Tetragonal Mg3Hg2Te5 from first principles

Mg3Hg2Te5 was derived from Mg3Hg2Se5 (I-4m2; itself a constructed crystal) by replacing Se by Te.

VASP relaxed the cell in r2SCAN, with PBE PAW potentials (Mg, Te, Hg), a 450 eV cutoff, Gaussian smearing of 0.02 eV. That geometry also served for the hybrid HSE06 (VASP). A copy was also relaxed with PBEsol (VASP).

Computing times, on virtual CPUs of a shared Intel Xeon server
Method | k-points | One run
r2SCAN (VASP) | 5×5×5 | 3.8 min on 1 CPU
PBEsol (VASP) | 5×5×5 | 2.1 min on 1 CPU
r2SCAN+SOC (VASP) | 5×5×5 | 15 min on 8 CPUs
mTASK (VASP) | 5×5×5 | 3.9 min on 1 CPU
HSEsol (VASP) | 4×4×4 | 5.8 min on 16 CPUs
HSE06 (VASP) | 4×4×4 | 7 min on 16 CPUs
One run is the wall time to compute the 10-atom cell from scratch, at fixed geometry with those k-points, plus any analysis of its bands, orbitals and charges, which differs between methods. Semilocal runs correct the energies, forces and stresses of HSEsol (VASP) and HSE06 (VASP) for a coarse k-mesh, and a single run's time leaves them out.

Spin-orbit coupling is left out of the properties listed below, though the crystal holds Hg and Te. The HSE06 k-mesh is coarse, which can put its gap about 0.05 eV off.

{"space_group": "I-4m2 (No. 119)", "abc_angstrom": [4.618, 4.618, 32.312], "angles": [90, 90, 90], "sites": [["Mg", "2a", 0, 0, 0], ["Mg", "4e", 0, 0, 0.4016], ["Te", "2c", 0, 0.5, 0.25], ["Te", "4f", 0, 0.5, 0.0492], ["Te", "4f", 0.5, 0, 0.1471], ["Hg", "4e", 0, 0, 0.1988]]}

Property | Method and value
Band gap (eV) | r2SCAN gives 1.04, HSE06 gives 1.40, PBEsol gives 0.67
Formation energy (eV/atom) | r2SCAN gives −0.704, PBEsol gives −0.542
Volume per atom (Å³) | r2SCAN gives 34.45, PBEsol gives 33.88
Bulk modulus (GPa) | r2SCAN gives 39, PBEsol gives 38
Harmonic-mean electron mass (m_e) | r2SCAN gives 0.134, HSE06 gives 0.133, PBEsol gives 0.088

In r2SCAN the gap is direct; the valence edge is mainly Te p. mTASK in the program VASP disagrees on the harmonic-mean electron mass, giving 0.239 m_e.

At 0 K, PBEsol finds a vibration that is very soft or unstable, though local-orbital PBEsol in the program SIESTA finds no imaginary vibration at the zone centre.